Relaxed surfaces of Al5LiTe2Sb4 (C2)

Miller indices refer to the conventional cell with roughly a = 6.2 Å, b = 18.4 Å, c = 12.4 Å, beta = 90.1°. A slab's termination, or an adsorbate's site, needn't be the most stable one. Unless it was free, the lattice is the bulk crystal's, which may come from another functional.

A (021) slab (20 Al, 4 Li, 16 Sb and 8 Te atoms), relaxed in r2SCAN+rVV10 with the first 20 atoms held:
48
Lattice="6.1539 0 0 -3.0638 15.4251 0 0 0 28.8147" pbc="T T F"
Te 4.652 3.226 11.441
Al 0.041 5.437 11.728
Sb 4.587 7.52 12.096
Al -0.007 9.668 12.367
Sb -1.53 11.825 12.688
Al 0.047 13.96 12.94
Te 1.476 0.703 13.316
Li 3.064 2.882 13.613
Te 1.559 5.081 13.833
Al 3.077 7.22 14.29
Sb 1.517 9.354 14.525
Al 3.07 11.494 14.824
Sb 1.508 13.635 15.152
Al -0.067 0.34 15.516
Te 4.568 2.458 15.782
Li -0.013 4.612 15.941
Sb 4.658 6.776 16.38
Al -0.061 8.979 16.641
Sb -1.521 11.191 16.968
Al -0.007 13.349 17.32
Sb 5.299 3.187 7.364
Sb 4.483 7.912 7.483
Al -0.298 5.69 8.057
Te -1.814 12.155 8.217
Al -0.471 9.961 8.593
Li -0.446 14.514 8.565
Sb 1.244 1.64 8.728
Al 3.232 3.423 9.172
Sb 1.77 5.664 9.642
Al 3.179 7.887 9.854
Sb 1.574 10.009 10.244
Al 3.025 12.265 10.543
Sb 1.414 14.421 10.668
Al 0.006 1.035 11.042
Sb 1.597 0.114 17.547
Al 3.289 2.146 18.137
Sb 1.677 4.296 18.107
Al 3.155 6.446 18.516
Te 1.545 8.665 18.837
Al 2.968 10.921 19.101
Sb 1.421 13.077 19.523
Al -2.915 15.091 19.749
Al -0.264 3.986 19.805
Sb 4.679 1.729 20.432
Al -1.08 13.303 20.589
Te 4.572 6.089 20.717
Li -0.379 8.555 20.767
Te -1.807 10.86 21.331

A (102) slab (50 Al, 10 Li, 40 Sb and 20 Te atoms), relaxed in r2SCAN+rVV10:
120
Lattice="17.4667 0 0 0 18.401 0 0 0 23.1826" pbc="T T F"
Sb 13.1 10.374 6.598
Te 12.853 4.468 6.721
Sb 4.446 4.736 6.961
Sb 8.753 4.671 7.04
Sb 8.786 10.779 7.019
Sb 0.006 10.897 7.026
Sb 4.408 10.861 6.959
Sb 8.69 16.939 6.98
Sb 4.468 16.992 6.982
Te 0.21 17.021 7.123
Li 15.21 3.331 7.224
Te 0.164 4.766 7.162
Te 12.977 16.757 7.26
Li 15.415 15.528 7.437
Al 15.282 9.545 7.649
Al 10.895 3.247 7.717
Al 10.968 9.427 7.701
Al 6.582 3.445 7.821
Al 2.331 3.492 7.818
Al 2.21 9.639 7.762
Al 6.574 9.563 7.752
Al 6.574 15.647 7.811
Al 2.345 15.745 7.813
Al 10.74 15.629 7.883
Li 13.184 11.98 8.955
Li 13.131 5.803 9.053
Sb 15.272 1.49 9.21
Al 4.399 5.995 9.339
Al 4.417 12.13 9.326
Al 4.396 18.28 9.347
Al 8.766 18.3 9.3
Sb 2.199 1.43 9.44
Al 8.65 5.922 9.374
Al 0.097 6.074 9.435
Te 15.321 7.545 9.414
Sb 2.256 7.6 9.435
Al 8.771 11.978 9.416
Al 0.004 12.173 9.373
Te 10.95 13.546 9.361
Sb 2.226 13.678 9.425
Te 15.324 13.701 9.381
Al 13.13 18.349 9.369
Al 17.411 18.364 9.401
Sb 6.569 1.41 9.481
Sb 10.927 1.382 9.547
Te 10.913 7.435 9.494
Sb 6.55 7.557 9.458
Sb 6.627 13.626 9.487
Sb 13.101 10.676 11.416
Al 15.305 2.897 11.47
Te 13.248 4.57 11.534
Al 15.393 15.198 11.538
Al 2.222 3.016 11.591
Li 10.955 3.13 11.591
Sb 0.008 4.51 11.594
Sb 4.436 4.51 11.589
Te 8.663 4.57 11.649
Al 10.955 9.128 11.591
Al 2.222 9.163 11.591
Al 6.643 9.162 11.584
Al 15.268 9.162 11.599
Sb 0.024 10.678 11.592
Sb 4.42 10.678 11.59
Li 10.955 15.111 11.591
Al 2.222 15.24 11.591
Al 6.517 15.198 11.644
Sb 0.059 16.801 11.581
Sb 4.385 16.801 11.601
Te 8.72 16.757 11.584
Te 13.191 16.757 11.599
Al 6.605 2.897 11.713
Sb 8.81 10.676 11.767
Sb 10.984 1.382 13.636
Sb 2.245 1.43 13.743
Sb 15.342 1.41 13.702
Al 4.347 6.074 13.748
Te 10.998 7.435 13.689
Sb 2.188 7.6 13.748
Sb 15.361 7.557 13.724
Sb 15.284 13.626 13.695
Al 13.26 5.922 13.809
Al 0.045 5.995 13.843
Te 6.59 7.545 13.769
Al 13.14 11.978 13.766
Al 4.44 12.173 13.809
Te 10.961 13.546 13.821
Sb 2.218 13.678 13.757
Te 6.587 13.701 13.802
Al 0.048 18.28 13.836
Al 8.781 18.349 13.814
Al 4.5 18.364 13.782
Al 0.027 12.13 13.857
Al 13.144 18.3 13.883
Sb 6.639 1.49 13.973
Li 8.779 5.803 14.129
Li 8.727 11.98 14.228
Al 11.171 15.629 15.299
Al 15.328 3.445 15.362
Al 2.113 3.492 15.365
Al 2.234 9.639 15.421
Al 15.336 9.563 15.431
Al 15.337 15.647 15.371
Al 2.099 15.745 15.37
Al 11.016 3.247 15.465
Al 10.943 9.427 15.481
Al 6.629 9.545 15.533
Li 6.496 15.528 15.745
Te 8.934 16.757 15.922
Li 6.701 3.331 15.959
Te 4.28 4.766 16.021
Sb 13.158 4.671 16.143
Te 4.234 17.021 16.06
Sb 17.465 4.736 16.221
Sb 13.124 10.779 16.164
Sb 0.036 10.861 16.224
Sb 4.438 10.897 16.157
Sb 13.221 16.939 16.202
Sb 17.443 16.992 16.2
Te 9.058 4.468 16.462
Sb 8.811 10.374 16.585

A (032) slab (50 Al, 10 Li, 40 Sb and 20 Te atoms), relaxed in r2SCAN+rVV10 with the first 24 atoms held:
120
Lattice="6.1539 0 0 0.0393 52.2871 0 0 0 23.1769" pbc="T T F"
Te 4.649 10.86 11.522
Li 6.167 25.963 11.497
Sb 4.586 41.342 11.524
Al 6.18 43.43 11.535
Sb 4.624 2.104 11.615
Al 0.047 4.253 11.563
Te 4.566 6.452 11.629
Li 6.154 8.651 11.615
Sb 4.607 15.187 11.604
Al 6.16 17.349 11.598
Sb 4.598 19.514 11.62
Te 4.595 23.808 11.644
Sb 4.684 28.167 11.626
Al 6.12 30.386 11.573
Sb 4.659 32.621 11.585
Al 6.174 34.808 11.629
Sb 4.657 36.995 11.616
Al 6.167 39.209 11.649
Te 4.691 45.702 11.595
Al 0.081 47.932 11.567
Sb 4.627 50.045 11.637
Al 6.187 52.21 11.602
Al 0.013 13.042 11.673
Al 6.113 21.674 11.68
Te 4.747 41.518 6.764
Sb 4.529 6.602 7.048
Sb 4.53 10.914 6.977
Sb 4.42 15.25 6.967
Sb 4.385 19.598 6.989
Te 4.892 23.95 6.979
Sb 4.452 28.242 7.009
Sb 4.391 32.556 6.968
Sb 4.442 45.707 6.998
Sb 4.444 49.999 6.989
Te 4.363 1.963 7.166
Te 4.39 36.856 7.213
Li 5.878 4.234 7.27
Li 5.919 39.237 7.432
Al 5.731 8.708 7.827
Al 5.722 13.096 7.797
Al 5.641 17.399 7.819
Al 5.704 30.425 7.79
Al 5.796 43.575 7.769
Al 5.717 47.839 7.807
Al 5.692 52.115 7.845
Al 5.848 26.217 7.899
Al 5.627 34.686 7.851
Al 5.621 21.668 7.978
Li 3.307 41.269 9.049
Li 3.3 23.88 9.238
Sb 1.467 4.38 9.312
Al 3.181 6.397 9.264
Al 3.213 10.926 9.29
Al 3.156 15.197 9.33
Al 3.13 32.602 9.344
Al 3.103 45.64 9.308
Sb 1.566 17.372 9.438
Al 3.15 19.506 9.364
Te 1.751 26.069 9.4
Al 3.212 28.318 9.414
Sb 1.645 47.889 9.431
Al 3.175 50.083 9.361
Al 3.041 2.246 9.452
Te 1.683 8.719 9.475
Sb 1.583 13.056 9.475
Te 1.584 21.742 9.52
Sb 1.582 30.429 9.456
Sb 1.563 34.769 9.458
Al 3.04 37.004 9.482
Te 1.555 39.135 9.464
Sb 1.662 43.406 9.466
Sb 1.611 52.271 9.454
Sb 1.628 26.025 13.639
Sb 1.649 12.836 13.746
Al 2.985 15.091 13.733
Sb 1.554 4.281 13.769
Te 1.657 8.664 13.781
Sb 1.588 17.362 13.759
Sb 1.606 21.708 13.78
Al 3.165 28.167 13.772
Te 1.584 30.387 13.8
Al 3.119 32.581 13.752
Sb 1.59 34.761 13.783
Sb 1.624 39.111 13.78
Al 3.228 41.281 13.807
Te 1.604 43.485 13.779
Te 1.566 47.877 13.753
Sb 1.562 52.241 13.787
Al 3.12 2.104 13.862
Al 3.091 6.437 13.93
Al 3.143 19.532 13.892
Al 3.178 23.895 13.942
Al 3.179 36.949 13.871
Al 3.108 50.047 13.873
Li 3.391 10.741 14.02
Li 3.29 45.76 14.028
Al 5.653 17.395 15.328
Al 5.817 25.891 15.318
Al 5.68 4.293 15.434
Al 5.844 12.761 15.444
Al 5.712 21.643 15.441
Al 5.68 34.889 15.408
Al 5.73 39.127 15.421
Al 5.614 52.266 15.418
Al 5.843 8.693 15.498
Al 5.739 43.356 15.488
Li 5.897 30.383 15.779
Li 5.998 47.766 15.849
Te 4.495 15.118 15.987
Te 4.526 28.065 16.034
Te 4.436 32.674 16.028
Sb 4.448 50.071 16.122
Sb 4.361 2.174 16.237
Sb 4.493 6.518 16.189
Sb 4.404 41.23 16.232
Sb 4.405 19.491 16.264
Sb 4.503 23.815 16.271
Sb 4.424 36.979 16.266
Te 4.714 45.444 16.341
Sb 4.677 10.787 16.534

A (130) slab (30 Al, 6 Li, 24 Sb and 12 Te atoms), relaxed in r2SCAN+rVV10 with the first 24 atoms held:
72
Lattice="12.3808 0 0 -0.0098 13.0329 0 0 0 25.2543" pbc="T T F"
Sb 1.467 0.021 11.488
Te 1.623 4.372 11.512
Al 3.162 6.491 11.539
Te 1.557 8.676 11.53
Al 9.277 10.89 11.484
Sb 7.722 0.015 11.552
Al 3.069 2.139 11.606
Al 9.293 2.153 11.619
Sb 7.742 4.338 11.564
Al 9.192 6.563 11.611
Sb 7.698 8.738 11.572
Al 3.071 10.962 11.556
Li 12.368 4.488 13.621
Al 6.181 0.043 13.722
Al 12.371 0.106 13.659
Sb 4.64 2.213 13.743
Sb 10.894 2.277 13.737
Al 6.177 4.384 13.726
Te 10.732 6.597 13.73
Li 12.364 8.714 13.739
Sb 4.65 10.881 13.708
Sb 4.613 6.546 13.764
Al 6.174 8.701 13.752
Te 10.791 10.924 13.77
Te 1.7 0.045 6.745
Te 1.683 4.331 6.812
Sb 7.557 8.718 6.931
Sb 7.584 4.359 6.966
Sb 1.284 8.672 6.963
Sb 7.569 12.995 6.959
Al 2.863 2.172 7.691
Al 2.724 6.574 7.723
Al 2.661 10.83 7.726
Al 8.756 2.153 7.827
Al 8.753 6.562 7.812
Al 8.858 10.836 7.833
Li 0.114 0.125 9.117
Li 0.145 4.307 9.212
Al 6.293 4.354 9.316
Al 6.273 8.733 9.292
Al 12.347 8.762 9.319
Al 6.274 13.027 9.295
Te 10.797 2.219 9.4
Sb 4.733 6.537 9.388
Sb 4.663 10.882 9.397
Sb 10.937 10.977 9.412
Sb 4.73 2.175 9.482
Te 10.855 6.505 9.45
Sb 1.556 4.393 15.836
Sb 7.758 4.371 15.849
Sb 7.75 0.04 15.866
Al 9.316 2.195 15.867
Te 1.617 8.722 15.897
Sb 7.792 8.71 15.853
Te 1.565 13.021 15.861
Al 3.121 2.257 15.99
Al 9.336 6.525 16.048
Al 3.189 10.833 15.955
Al 3.127 6.528 16.069
Al 9.275 10.917 16.073
Al 5.726 0.045 17.54
Al 5.722 4.365 17.524
Al 11.892 4.499 17.459
Al 5.762 8.73 17.53
Li 12.056 0.006 17.853
Li 12.108 8.831 17.867
Te 10.656 2.286 18.105
Sb 4.431 2.189 18.324
Sb 10.638 6.571 18.284
Sb 4.443 10.899 18.299
Te 10.51 10.934 18.262
Sb 4.523 6.564 18.355
